Relaxed point defects in Ni31Si12 (P321)

Each is one defect in a periodic cell, named by the atoms that it adds and removes. Nearby atoms may have rearranged, and its site needn't be the most stable one. Unless it was free, the lattice is the bulk crystal's, which may come from another functional.

One Ni vacancy (Ni92Si36), relaxed in r2SCAN:
128
Lattice="-9.8937 -5.7121 0 9.8937 -5.7121 0 0 0 12.1564" pbc="T T T"
Ni -3.298 -5.712 0.402
Ni 3.298 -5.712 0.362
Ni -6.603 -7.604 0.735
Ni -0.007 -7.629 0.735
Ni -3.283 -1.903 0.735
Ni 0 0 0.665
Ni 1.59 -9.557 1.169
Ni -2.473 -7.985 1.183
Ni 4.107 -7.964 1.169
Ni -5.679 -5.289 1.183
Ni 0.944 -5.286 1.169
Ni 7.482 -5.269 1.169
Ni -1.741 -3.862 1.183
Ni 4.844 -3.886 1.169
Ni 0.822 -2.31 1.169
Ni -0.839 -9.481 2.306
Ni -4.609 -7.48 2.318
Ni 1.976 -7.455 2.301
Ni -7.791 -5.957 2.306
Ni -1.111 -5.963 2.318
Ni 5.469 -5.986 2.301
Ni -4.174 -3.693 2.318
Ni 2.45 -3.695 2.301
Ni -1.263 -1.698 2.306
Si -3.298 -5.712 2.713
Si 3.298 -5.712 2.688
Si -3.31 -9.508 2.75
Si -6.579 -3.804 2.75
Si -0.004 -3.824 2.75
Si 0 0 3.117
Si -0.024 -7.657 3.318
Si -6.619 -7.575 3.318
Si -3.25 -1.904 3.318
Ni 1.269 -9.663 3.675
Ni -2.395 -7.669 3.686
Ni 4.154 -7.638 3.67
Ni -5.444 -5.515 3.686
Ni 1.202 -5.491 3.67
Ni 7.734 -5.494 3.675
Ni -2.054 -3.951 3.686
Ni 4.537 -4.008 3.67
Ni 0.891 -1.979 3.675
Ni -0.833 -9.312 4.904
Ni -4.904 -7.614 4.881
Ni 1.698 -7.593 4.876
Ni -0.847 -6.152 4.881
Ni 5.727 -6.157 4.876
Ni -7.647 -6.047 4.904
Ni -4.142 -3.37 4.881
Ni 2.469 -3.386 4.876
Ni -1.413 -1.778 4.904
Ni -3.298 -5.712 4.964
Ni 3.298 -5.712 4.976
Ni -6.576 -3.795 5.185
Ni 0.001 -3.832 5.185
Ni 6.575 -3.797 5.185
Si 1.113 -9.57 6.036
Si 7.731 -5.675 6.036
Si 1.05 -1.891 6.036
Si -2.221 -7.551 6.063
Si 4.37 -7.53 6.085
Si -5.429 -5.726 6.063
Si 1.188 -5.731 6.085
Si -2.244 -3.86 6.063
Si 4.337 -3.875 6.085
Ni -6.6 -7.603 6.914
Ni -0.009 -7.626 6.914
Ni -3.285 -1.907 6.914
Ni 0 0 6.894
Ni -1.62 -9.515 7.225
Ni -4.139 -8.045 7.209
Ni 2.456 -8.043 7.216
Ni -7.43 -5.264 7.225
Ni -0.857 -5.274 7.209
Ni 5.738 -5.276 7.216
Ni -4.898 -3.817 7.209
Ni 1.701 -3.817 7.216
Ni -0.843 -2.358 7.225
Ni -3.298 -5.712 7.305
Ni 3.298 -5.712 7.318
Ni 0.834 -9.529 8.413
Ni 7.836 -5.938 8.413
Ni 1.225 -1.669 8.413
Ni -2.076 -7.427 8.477
Ni 4.528 -7.43 8.475
Ni -5.394 -5.912 8.477
Ni 1.195 -5.918 8.475
Ni -2.423 -3.797 8.477
Ni 4.171 -3.788 8.475
Si -6.591 -3.806 8.806
Si -0.001 -3.813 8.806
Si 6.592 -3.805 8.806
Si -6.604 -7.606 9.417
Si -0.004 -7.629 9.417
Si -3.285 -1.902 9.417
Si 0 0 9.437
Ni 2.279 -7.773 9.749
Si -3.298 -5.712 9.657
Si 3.298 -5.712 9.658
Ni 5.593 -5.564 9.749
Ni 2.022 -3.799 9.749
Ni -1.27 -9.538 9.756
Ni -4.306 -7.76 9.763
Ni -7.625 -5.555 9.756
Ni -1.02 -5.561 9.763
Ni -4.567 -3.815 9.763
Ni -0.998 -2.043 9.756
Ni 0.825 -9.515 10.991
Ni -2.003 -7.413 11.006
Ni 4.585 -7.409 10.989
Ni -5.418 -5.983 11.006
Ni 1.185 -5.978 10.989
Ni 7.827 -5.952 10.991
Ni -2.473 -3.74 11.006
Ni 4.124 -3.749 10.989
Ni 1.241 -1.669 10.991
Ni -3.292 -9.518 11.262
Ni -6.597 -3.814 11.262
Ni -0.004 -3.804 11.262
Si -1.147 -9.498 12.097
Si -4.418 -7.707 12.097
Si 2.17 -7.704 12.072
Si -7.652 -5.681 12.097
Si -1.01 -5.684 12.097
Si 5.587 -5.693 12.072
Si -4.466 -3.744 12.097
Si 2.137 -3.74 12.072
Si -1.094 -1.956 12.097

One Si vacancy (Ni93Si35), relaxed in r2SCAN:
128
Lattice="-9.8937 -5.7121 0 9.8937 -5.7121 0 0 0 12.1564" pbc="T T T"
Ni 3.298 -5.712 0.341
Ni -3.298 -5.712 0.493
Ni 0 0 0.477
Ni -6.612 -7.601 0.722
Ni -0.005 -7.638 0.722
Ni -3.276 -1.898 0.722
Ni 1.606 -9.571 1.163
Ni -2.435 -8.065 1.22
Ni 4.113 -7.953 1.165
Ni -5.767 -5.283 1.22
Ni 0.95 -5.298 1.165
Ni 7.486 -5.248 1.163
Ni 4.831 -3.886 1.165
Ni -1.692 -3.789 1.22
Ni 0.802 -2.318 1.163
Ni -0.697 -9.708 2.299
Ni -4.598 -7.465 2.288
Ni 1.978 -7.471 2.3
Ni -8.059 -5.967 2.299
Ni -1.13 -5.961 2.288
Ni 5.481 -5.976 2.3
Ni -4.166 -3.71 2.288
Ni 2.435 -3.689 2.3
Ni -1.138 -1.461 2.299
Si 3.298 -5.712 2.667
Si 3.307 -9.504 2.765
Si -3.298 -5.712 2.773
Si 0.009 -3.824 2.765
Si 6.577 -3.808 2.765
Si -0.069 -7.711 3.194
Si -6.643 -7.509 3.194
Si -3.181 -1.917 3.194
Ni 1.286 -9.686 3.666
Ni -2.461 -7.649 3.693
Ni 4.15 -7.631 3.659
Ni -5.394 -5.468 3.693
Ni 1.21 -5.491 3.659
Ni 7.746 -5.468 3.666
Ni -2.038 -4.019 3.693
Ni 4.533 -4.015 3.659
Ni 0.862 -1.982 3.666
Ni 0 0 4.636
Ni -4.975 -7.611 4.848
Ni 1.64 -7.606 4.848
Ni -0.815 -6.215 4.848
Ni 5.767 -6.201 4.848
Ni -4.104 -3.31 4.848
Ni 2.487 -3.33 4.848
Ni -0.849 -9.134 4.85
Ni -7.486 -6.123 4.85
Ni -1.56 -1.88 4.85
Ni -3.298 -5.712 5.031
Ni 3.298 -5.712 4.962
Ni 3.319 -9.503 5.188
Ni 0.004 -3.835 5.188
Ni 6.57 -3.799 5.188
Si 1.061 -9.6 6.024
Si 7.784 -5.706 6.024
Si 1.05 -1.831 6.024
Si -2.214 -7.531 6.086
Si 4.382 -7.521 6.074
Si -5.415 -5.741 6.086
Si 1.19 -5.747 6.074
Si -2.265 -3.864 6.086
Si 4.322 -3.869 6.074
Ni -6.609 -7.605 6.937
Ni -0.003 -7.633 6.937
Ni -3.282 -1.898 6.937
Ni 0 0 7.067
Ni -1.625 -9.52 7.2
Ni 2.457 -8.056 7.18
Ni -4.147 -8.031 7.187
Ni -7.432 -5.257 7.2
Ni -0.865 -5.288 7.187
Ni 5.748 -5.268 7.18
Ni -4.882 -3.817 7.187
Ni 1.688 -3.812 7.18
Ni -0.836 -2.359 7.2
Ni 3.298 -5.712 7.307
Ni -3.298 -5.712 7.357
Ni 0.857 -9.521 8.431
Ni 7.817 -5.922 8.431
Ni 1.22 -1.694 8.431
Ni -2.082 -7.439 8.491
Ni 4.522 -7.437 8.464
Ni -5.402 -5.902 8.491
Ni 1.192 -5.91 8.464
Ni -2.41 -3.795 8.491
Ni 4.18 -3.79 8.464
Si -3.306 -9.513 8.791
Si -6.585 -3.804 8.791
Si -0.002 -3.819 8.791
Si -6.602 -7.611 9.419
Si -0.001 -7.624 9.419
Si -3.291 -1.901 9.419
Si 0 0 9.498
Si 3.298 -5.712 9.645
Ni 2.284 -7.771 9.735
Si -3.298 -5.712 9.69
Ni 5.588 -5.561 9.735
Ni 2.022 -3.804 9.735
Ni -1.275 -9.532 9.751
Ni -4.31 -7.758 9.764
Ni -7.617 -5.555 9.751
Ni -1.02 -5.566 9.764
Ni -4.564 -3.812 9.764
Ni -1.002 -2.05 9.751
Ni 0.829 -9.49 10.987
Ni -2.023 -7.399 11.039
Ni 4.584 -7.41 10.981
Ni -5.396 -5.973 11.039
Ni 1.185 -5.977 10.981
Ni 7.804 -5.962 10.987
Ni -2.474 -3.765 11.039
Ni 4.125 -3.75 10.981
Ni 1.261 -1.685 10.987
Ni -6.597 -3.809 11.253
Ni 0 -3.807 11.253
Ni 6.597 -3.809 11.253
Si -1.147 -9.496 12.084
Si -4.392 -7.71 12.103
Si 2.175 -7.7 12.065
Si -7.65 -5.682 12.084
Si -1.02 -5.661 12.103
Si 5.581 -5.69 12.065
Si -4.481 -3.765 12.103
Si 2.137 -3.746 12.065
Si -1.096 -1.958 12.084

One interstitial B atom (BNi62Si24), relaxed in r2SCAN with the lattice free:
87
Lattice="3.2885 5.6959 0 0 -11.3918 0 0 22.7838 -24.6059" pbc="T T T"
Ni 3.273 17.086 -24.596
Ni 3.273 20.883 -23.835
Ni 1.412 13.149 -23.469
Ni 1.036 17.443 -23.469
Ni 0.794 20.666 -23.469
Ni 1.977 15.245 -22.269
Ni 2.326 19.129 -22.269
Ni 2.227 22.58 -22.269
Si 3.273 17.086 -22.121
Si 3.273 24.681 -21.898
Si 3.273 20.883 -21.276
Ni 1.2 13.094 -20.964
Ni 1.189 17.287 -20.964
Ni 0.852 20.877 -20.964
Ni 1.693 15.192 -19.702
Ni 3.273 17.086 -19.75
Ni 2.422 19.402 -19.702
Ni 2.415 22.361 -19.702
Ni 3.273 13.289 -19.445
Si 1.008 9.564 -18.558
Si 1.054 13.19 -18.558
Si 1.18 17.113 -18.558
Ni 3.273 20.883 -17.771
Ni 3.273 17.086 -17.393
Ni 1.607 7.592 -17.339
Ni 2.461 11.884 -17.339
Ni 2.462 14.695 -17.339
Ni 1.258 9.715 -16.14
Ni 0.799 13.331 -16.14
Ni 1.185 16.821 -16.14
B 3.273 9.491 -15.819
Si 3.273 13.289 -15.65
Si 3.273 17.086 -15.122
Ni 2.081 7.842 -14.784
Ni 2.441 11.348 -14.784
Ni 2.008 14.98 -14.783
Si 3.273 9.491 -13.719
Ni 1.539 5.641 -13.538
Ni 0.898 9.916 -13.538
Ni 0.805 12.918 -13.538
Ni 3.273 13.289 -13.255
Si 2.141 7.625 -12.354
Si 2.222 11.405 -12.354
Si 2.167 15.14 -12.354
Ni 3.273 5.694 -11.654
Ni 3.273 9.491 -11.445
Ni 1.591 1.876 -11.141
Ni 0.843 6.147 -11.141
Ni 0.807 9.06 -11.141
Ni 1.993 3.95 -9.941
Ni 2.403 7.675 -9.941
Ni 2.135 11.153 -9.941
Si 3.273 13.289 -9.5
Si 3.273 5.694 -9.426
Si 3.273 9.491 -8.944
Ni 0.851 -1.943 -8.564
Ni 1.232 1.719 -8.564
Ni 1.159 5.914 -8.564
Ni 1.654 3.804 -7.333
Ni 2.446 8.041 -7.333
Ni 2.43 10.933 -7.333
Ni 3.273 5.694 -7.206
Ni 3.273 1.897 -7.039
Si 1.05 -1.821 -6.134
Si 1.027 1.83 -6.134
Si 1.165 5.681 -6.134
Ni 3.273 9.491 -5.252
Ni 1.662 -3.805 -4.996
Ni 2.428 0.447 -4.996
Ni 2.44 3.353 -4.996
Ni 3.273 5.694 -4.879
Ni 1.183 -5.898 -3.72
Ni 1.203 -1.712 -3.72
Ni 0.856 1.909 -3.719
Si 3.273 1.897 -3.395
Si 3.273 -1.9 -2.78
Si 3.273 5.694 -2.518
Ni 1.986 -3.841 -2.426
Ni 2.236 0.185 -2.426
Ni 2.309 3.651 -2.426
Ni 1.067 -6.033 -1.212
Ni 1.378 -1.744 -1.212
Ni 0.797 2.076 -1.212
Ni 3.273 1.897 -0.868
Si 2.115 -3.698 -0.048
Si 2.295 0.001 -0.048
Si 2.12 3.692 -0.048

One interstitial He atom (HeNi62Si24), relaxed in r2SCAN with the lattice free:
87
Lattice="6.6041 0 0 -9.9062 -5.7193 0 -19.8123 -11.4386 -24.5044" pbc="T T T"
Si -24.215 -15.213 -24.48
Si -20.951 -13.367 -24.48
Si -17.577 -11.463 -24.48
Ni -23.116 -13.348 -23.597
He -26.418 -15.254 -23.508
Ni -22.168 -15.652 -23.331
Ni -18.981 -13.016 -23.331
Ni -14.99 -11.375 -23.331
Ni -24.245 -15.057 -22.081
Ni -21.07 -13.471 -22.081
Ni -17.428 -11.515 -22.081
Si -19.814 -11.441 -21.816
Si -26.418 -15.254 -21.332
Si -23.116 -13.348 -21.142
Ni -18.922 -13.301 -20.763
Ni -15.266 -11.284 -20.763
Ni -12.044 -9.738 -20.763
Ni -23.971 -14.787 -19.502
Ni -21.441 -13.369 -19.502
Ni -17.33 -11.886 -19.502
Ni -19.814 -11.441 -19.496
Ni -16.511 -9.535 -19.063
Si -18.749 -13.247 -18.318
Si -15.306 -11.46 -18.318
Si -12.178 -9.616 -18.318
Ni -23.116 -13.348 -17.44
Ni -19.814 -11.441 -17.146
Ni -17.376 -11.019 -17.147
Ni -14.794 -9.541 -17.147
Ni -10.761 -8.044 -17.147
Ni -15.305 -11.65 -15.914
Ni -12.342 -9.522 -15.914
Ni -8.679 -7.432 -15.914
Si -16.511 -9.535 -15.583
Si -13.209 -7.628 -14.993
Si -19.814 -11.441 -14.81
Ni -17.583 -11.224 -14.593
Ni -14.513 -9.618 -14.593
Ni -10.834 -7.762 -14.593
Ni -15.497 -11.824 -13.421
Ni -12.397 -9.268 -13.421
Ni -8.432 -7.511 -13.421
Ni -16.511 -9.535 -13.026
Ni -19.814 -11.441 -12.408
Si -14.357 -9.43 -12.212
Si -11.075 -7.721 -12.212
Si -7.592 -5.733 -12.212
Ni -13.209 -7.628 -11.397
Ni -11.847 -9.71 -11.081
Ni -9.09 -7.767 -11.081
Ni -5.483 -5.408 -11.081
Ni -14.194 -9.391 -9.856
Ni -11.191 -7.599 -9.856
Ni -7.64 -5.894 -9.856
Si -9.907 -5.722 -9.792
Si -16.512 -9.535 -9.516
Si -13.209 -7.628 -8.903
Ni -11.986 -9.719 -8.575
Ni -9.028 -7.642 -8.575
Ni -5.406 -5.524 -8.575
Ni -9.907 -5.722 -7.44
Ni -14.044 -9.094 -7.302
Ni -11.523 -7.619 -7.302
Ni -7.457 -6.173 -7.302
Ni -6.605 -3.815 -7.045
Si -8.86 -7.566 -6.172
Si -5.424 -5.707 -6.172
Si -2.23 -3.892 -6.172
Ni -13.209 -7.628 -5.265
Ni -9.907 -5.722 -5.117
Ni -7.456 -5.267 -4.974
Ni -4.923 -3.826 -4.974
Ni -0.833 -2.353 -4.974
Ni -8.658 -7.458 -3.749
Ni -5.432 -5.935 -3.749
Ni -2.424 -3.772 -3.749
Si -6.605 -3.815 -3.373
Si -9.907 -5.722 -2.906
Si -3.303 -1.909 -2.81
Ni -7.757 -5.515 -2.386
Ni -4.557 -3.963 -2.386
Ni -0.898 -1.968 -2.386
Ni -5.742 -6.143 -1.173
Ni -2.449 -3.4 -1.173
Ni 1.583 -1.903 -1.173
Ni -6.605 -3.816 -1.038
Ni -9.908 -5.722 -0.67

One interstitial N atom (NNi62Si24), relaxed in r2SCAN with the lattice free:
87
Lattice="6.5941 -0.0115 -0.0123 -9.8813 -5.7127 0.0176 -19.7173 -11.4289 -24.43" pbc="T T T"
Ni -22.971 -13.347 -23.652
Ni -21.577 -15.414 -23.307
Ni -18.855 -13.504 -23.31
Ni -15.283 -11.126 -23.316
Ni -23.945 -15.108 -22.098
Ni -20.956 -13.312 -22.091
Ni -17.416 -11.629 -22.11
Si -19.687 -11.439 -21.975
Si -26.245 -15.247 -21.773
Si -22.968 -13.347 -21.164
Ni -21.773 -15.436 -20.839
Ni -18.831 -13.339 -20.804
Ni -15.141 -11.251 -20.807
Ni -23.865 -14.731 -19.519
Ni -21.385 -13.342 -19.454
Ni -19.66 -11.436 -19.506
Ni -17.102 -12.083 -19.422
Ni -16.374 -9.541 -19.345
N -18.002 -10.482 -19.157
Si -18.725 -13.312 -18.303
Si -15.129 -11.479 -18.276
Si -12.377 -9.483 -18.059
Ni -16.478 -13.267 -17.289
Ni -17.208 -10.853 -17.223
Ni -14.757 -9.533 -17.171
Ni -10.713 -8.105 -17.132
Ni -19.743 -11.482 -17.043
Ni -8.658 -7.463 -15.86
Ni -15.257 -11.615 -15.84
Ni -12.276 -9.544 -15.804
Si -9.845 -9.531 -15.521
Si -6.57 -7.633 -14.892
Si -19.751 -11.443 -14.681
Ni -17.47 -11.28 -14.58
Ni -14.428 -9.551 -14.555
Ni -10.869 -7.773 -14.571
Ni -15.288 -11.729 -13.319
Ni -12.332 -9.459 -13.316
Ni -8.552 -7.435 -13.343
Ni -16.452 -9.531 -13.04
Si -17.453 -11.411 -12.232
Si -14.323 -9.458 -12.222
Si -10.994 -7.734 -12.235
Ni -9.868 -5.728 -11.869
Ni -6.567 -7.63 -11.439
Ni -11.642 -9.625 -10.99
Ni -9.047 -7.953 -11.003
Ni -5.604 -5.317 -11.004
Ni -11.163 -7.505 -9.855
Ni -7.67 -5.953 -9.86
Ni -14.057 -9.407 -9.84
Si -3.273 -5.72 -9.549
Si -16.451 -9.525 -9.407
Si -6.566 -7.626 -8.888
Ni -9.008 -7.641 -8.506
Ni -5.365 -5.506 -8.513
Ni -2.039 -4.012 -8.519
Ni -13.99 -9.068 -7.273
Ni -11.482 -7.616 -7.276
Ni -7.405 -6.176 -7.287
Ni -9.861 -5.71 -7.235
Ni -6.571 -3.81 -6.992
Si -8.8 -7.538 -6.1
Si -5.373 -5.729 -6.108
Si -2.231 -3.892 -6.11
Ni -13.154 -7.616 -5.215
Ni -7.41 -5.265 -4.962
Ni -4.888 -3.817 -4.961
Ni -0.812 -2.363 -4.969
Ni -9.864 -5.718 -4.892
Ni -8.633 -7.433 -3.699
Ni -5.362 -5.925 -3.703
Ni -2.401 -3.809 -3.708
Si -6.571 -3.811 -3.359
Si -3.269 -1.91 -2.78
Si -9.86 -5.713 -2.545
Ni -7.616 -5.526 -2.395
Ni -4.562 -3.877 -2.403
Ni -0.919 -2.046 -2.41
Ni -5.507 -6.085 -1.211
Ni -2.446 -3.593 -1.218
Ni 1.464 -1.787 -1.224
Ni -6.564 -3.818 -0.83
Ni -9.847 -5.714 -0.105
Si -4.414 -3.717 -0.029
Si -1.119 -2.01 -0.032
Si 2.349 -0.024 -0.032

One interstitial Be atom (BeNi62Si24), relaxed in r2SCAN with the lattice free:
87
Lattice="3.2925 5.7028 0 0 -11.4055 0 0 22.8112 -24.6064" pbc="T T T"
Ni 3.28 17.116 -24.573
Ni 3.28 20.918 -23.82
Ni 1.416 13.177 -23.45
Ni 1.038 17.471 -23.45
Ni 0.801 20.7 -23.45
Ni 1.99 15.273 -22.254
Ni 2.329 19.155 -22.254
Ni 2.229 22.623 -22.254
Si 3.28 17.116 -22.105
Si 3.28 24.72 -21.874
Si 3.28 20.918 -21.296
Ni 0.849 9.503 -20.946
Ni 1.212 13.114 -20.946
Ni 1.196 17.326 -20.946
Ni 1.656 15.216 -19.698
Ni 3.28 17.116 -19.746
Ni 2.447 19.472 -19.698
Ni 2.445 22.363 -19.698
Ni 3.28 13.314 -19.401
Si 1.05 9.592 -18.526
Si 1.034 13.244 -18.526
Si 1.172 17.107 -18.526
Ni 3.28 20.918 -17.616
Ni 2.409 11.836 -17.37
Ni 2.436 14.808 -17.37
Ni 3.28 17.116 -17.411
Ni 1.703 19.002 -17.37
Ni 1.145 5.502 -16.091
Ni 1.236 9.668 -16.091
Ni 0.875 13.367 -16.091
Si 3.28 13.314 -15.863
Si 3.28 17.116 -15.2
Si 3.28 9.512 -15.1
Ni 1.976 7.483 -14.738
Ni 2.175 11.657 -14.738
Ni 2.398 15.1 -14.738
Be 3.28 13.314 -13.593
Ni 0.869 5.366 -13.491
Ni 1.492 9.497 -13.491
Ni 0.896 13.674 -13.491
Ni 3.28 17.116 -12.985
Si 2.141 7.622 -12.319
Si 2.213 11.444 -12.319
Si 2.195 15.174 -12.319
Ni 3.28 9.512 -11.493
Ni 3.28 13.314 -11.437
Ni 0.879 1.506 -11.098
Ni 1.537 5.733 -11.098
Ni 0.84 9.892 -11.098
Ni 2.023 3.627 -9.924
Ni 2.105 7.841 -9.924
Ni 2.421 11.366 -9.924
Si 3.28 5.711 -9.577
Si 3.28 13.314 -9.127
Si 3.28 9.512 -8.979
Ni 0.878 -1.834 -8.551
Ni 1.138 1.699 -8.551
Ni 1.24 5.861 -8.551
Ni 1.646 3.778 -7.31
Ni 3.28 5.71 -7.255
Ni 2.424 8.092 -7.31
Ni 2.478 10.964 -7.31
Ni 3.28 1.909 -6.871
Si 1.059 -1.784 -6.102
Si 1.004 1.832 -6.102
Si 1.193 5.679 -6.102
Ni 3.28 9.512 -5.227
Ni 1.696 -3.8 -4.953
Ni 2.421 0.432 -4.953
Ni 2.431 3.391 -4.953
Ni 3.28 5.71 -4.899
Ni 1.194 -5.899 -3.697
Ni 1.207 -1.697 -3.697
Ni 0.854 1.916 -3.697
Si 3.28 1.909 -3.381
Si 3.28 -1.893 -2.757
Si 3.28 5.71 -2.52
Ni 1.988 -3.837 -2.399
Ni 2.243 0.198 -2.399
Ni 2.318 3.662 -2.399
Ni 1.073 -6.032 -1.19
Ni 1.383 -1.735 -1.19
Ni 0.8 2.087 -1.19
Ni 3.28 1.909 -0.844
Si 2.12 -3.695 -0.028
Si 2.3 0.012 -0.028
Si 2.128 3.706 -0.028

One interstitial Li atom (LiNi62Si24), relaxed in r2SCAN with the lattice free:
87
Lattice="3.2945 5.7035 -0.0002 0.0081 -11.4116 0.0021 -0.0224 22.828 -24.6568" pbc="T T T"
Ni -0.003 11.445 -24.623
Ni -0.002 15.249 -23.883
Ni 1.436 13.209 -23.512
Ni 1.043 17.513 -23.513
Ni 0.804 20.731 -23.513
Ni 1.996 15.312 -22.318
Ni 2.348 19.195 -22.319
Ni 2.238 22.652 -22.318
Si 0.001 11.447 -22.161
Si -0.006 19.054 -21.943
Si -0.002 15.252 -21.325
Ni 1.223 13.154 -21.012
Ni 1.2 17.356 -21.014
Ni 0.863 20.945 -21.013
Ni -0.002 11.446 -19.806
Ni 1.721 15.256 -19.763
Ni 2.438 19.459 -19.766
Ni 2.419 22.443 -19.763
Ni 0.003 7.644 -19.477
Si 1.014 9.618 -18.605
Si 1.074 13.235 -18.607
Si 1.207 17.189 -18.616
Ni -0.004 15.252 -17.884
Ni 0.013 11.443 -17.456
Ni 1.675 7.674 -17.399
Ni 2.503 11.896 -17.395
Ni 2.426 14.772 -17.393
Ni 1.269 17.017 -16.161
Ni 1.125 9.718 -16.132
Ni 0.906 13.289 -16.143
Si -0.001 3.851 -15.666
Si 0.002 7.639 -15.701
Si 0.013 11.44 -15.143
Ni 2.065 7.754 -14.79
Ni 2.368 11.489 -14.815
Ni 2.109 15.061 -14.765
Li 1.369 5.745 -13.609
Ni 0.835 9.967 -13.551
Ni 3.252 9.532 -13.467
Ni 0.822 12.935 -13.542
Ni 3.274 13.348 -13.231
Si 2.085 3.745 -12.35
Si 2.222 11.361 -12.357
Si 2.219 7.767 -12.346
Ni 3.226 5.717 -11.677
Ni 0.024 3.852 -11.159
Ni 0.836 6.246 -11.192
Ni 0.822 9.141 -11.155
Ni 1.593 1.862 -11.14
Ni 2.06 3.947 -9.883
Ni 2.385 7.706 -9.897
Ni 2.194 11.248 -9.865
Si 0.004 7.644 -9.483
Si 0.024 0.027 -9.442
Si 0.015 3.825 -8.861
Ni 0.906 -1.914 -8.544
Ni 1.25 1.765 -8.545
Ni 1.19 5.944 -8.548
Ni 1.706 3.842 -7.295
Ni 2.465 8.058 -7.296
Ni 2.461 10.989 -7.292
Ni 0.02 0.024 -7.211
Ni 0.015 -3.777 -7.02
Si 1.078 -1.798 -6.115
Si 1.065 1.856 -6.117
Si 1.199 5.729 -6.116
Ni 0.013 3.83 -5.239
Ni 1.694 -3.781 -4.965
Ni 2.468 0.478 -4.966
Ni 2.476 3.381 -4.969
Ni 0.012 0.029 -4.877
Ni 1.238 -1.68 -3.705
Ni 0.883 1.939 -3.705
Ni 1.215 5.53 -3.706
Si 0.017 -3.775 -3.367
Si 0.018 -7.58 -2.767
Si 0.014 0.029 -2.514
Ni 2.027 -3.819 -2.411
Ni 2.271 0.21 -2.411
Ni 2.339 3.689 -2.413
Ni 1.106 -6.012 -1.199
Ni 1.405 -1.717 -1.201
Ni 0.827 2.104 -1.202
Ni 0.015 -3.776 -0.857
Si 2.152 -3.676 -0.043
Si 2.329 0.029 -0.04
Si 2.154 3.727 -0.043

One interstitial F atom (FNi62Si24), relaxed in r2SCAN with the lattice free:
87
Lattice="6.6003 -0.0022 0.0317 -9.8985 -5.7216 -0.0512 -19.9142 -11.4588 -24.7512" pbc="T T T"
Ni -13.331 -11.468 -24.63
Ni -16.632 -13.372 -23.974
Ni -21.778 -15.404 -23.617
Ni -19.12 -13.62 -23.603
Ni -15.606 -11.092 -23.584
Ni -24.181 -15.146 -22.444
Ni -21.234 -13.298 -22.433
Ni -17.709 -11.667 -22.412
Si -13.344 -11.464 -22.2
Si -19.941 -15.28 -22.033
Si -16.645 -13.371 -21.458
Ni -22.019 -15.484 -21.121
Ni -19.092 -13.378 -21.105
Ni -15.435 -11.255 -21.087
Ni -24.089 -14.814 -19.899
Ni -21.575 -13.372 -19.886
Ni -17.488 -11.926 -19.863
Ni -13.353 -11.463 -19.844
Ni -10.051 -9.571 -19.534
Si -18.879 -13.292 -18.689
Si -15.481 -11.468 -18.677
Si -12.334 -9.657 -18.662
Ni -16.644 -13.371 -17.786
Ni -10.885 -8.161 -17.559
Ni -13.402 -11.527 -17.497
Ni -17.575 -11.076 -17.531
Ni -14.92 -9.567 -17.521
Ni -18.738 -13.226 -16.242
Ni -15.534 -11.6 -16.241
Ni -12.51 -9.566 -16.243
Si -10.072 -9.593 -15.985
Si -6.78 -7.622 -15.316
Si -13.385 -11.465 -15.232
Ni -11.1 -7.742 -15.167
Ni -17.754 -11.232 -14.85
Ni -14.701 -9.656 -14.873
Ni -12.623 -9.092 -13.689
Ni -15.6 -11.862 -13.62
Ni -8.141 -7.591 -13.496
F -10.462 -8.736 -13.39
Ni -19.744 -11.43 -13.053
Si -14.353 -9.511 -12.337
Si -11.007 -7.547 -12.252
Si -7.61 -5.711 -12.314
Ni -13.152 -7.635 -11.497
Ni -16.468 -9.565 -11.431
Ni -12.285 -9.937 -11.194
Ni -8.999 -7.273 -11.139
Ni -5.051 -5.665 -11.108
Ni -14.329 -9.311 -9.958
Ni -11.119 -7.799 -9.958
Ni -7.46 -5.769 -9.93
Si -9.871 -5.719 -9.621
Si -16.467 -9.538 -9.193
Si -13.171 -7.62 -9.017
Ni -8.984 -7.568 -8.581
Ni -5.322 -5.575 -8.563
Ni -2.126 -4.019 -8.557
Ni -14.04 -9.059 -7.372
Ni -11.504 -7.662 -7.361
Ni -7.391 -6.166 -7.336
Ni -9.878 -5.716 -7.296
Ni -6.583 -3.816 -6.891
Si -8.811 -7.523 -6.14
Si -5.378 -5.758 -6.124
Si -2.267 -3.893 -6.107
Ni -13.189 -7.631 -5.294
Ni -7.456 -5.302 -4.986
Ni -4.873 -3.826 -4.974
Ni -0.844 -2.327 -4.954
Ni -9.891 -5.727 -4.941
Ni -8.674 -7.441 -3.744
Ni -5.39 -5.929 -3.727
Ni -2.427 -3.812 -3.713
Si -6.599 -3.818 -3.413
Si -3.302 -1.913 -2.775
Si -9.903 -5.726 -2.568
Ni -7.639 -5.546 -2.448
Ni -4.592 -3.856 -2.431
Ni -0.978 -2.058 -2.414
Ni -5.501 -6.054 -1.223
Ni -2.493 -3.668 -1.209
Ni 1.369 -1.745 -1.189
Ni -6.609 -3.82 -0.9
Si -7.599 -5.719 -0.088
Si -4.478 -3.724 -0.071
Si -1.164 -2.02 -0.058
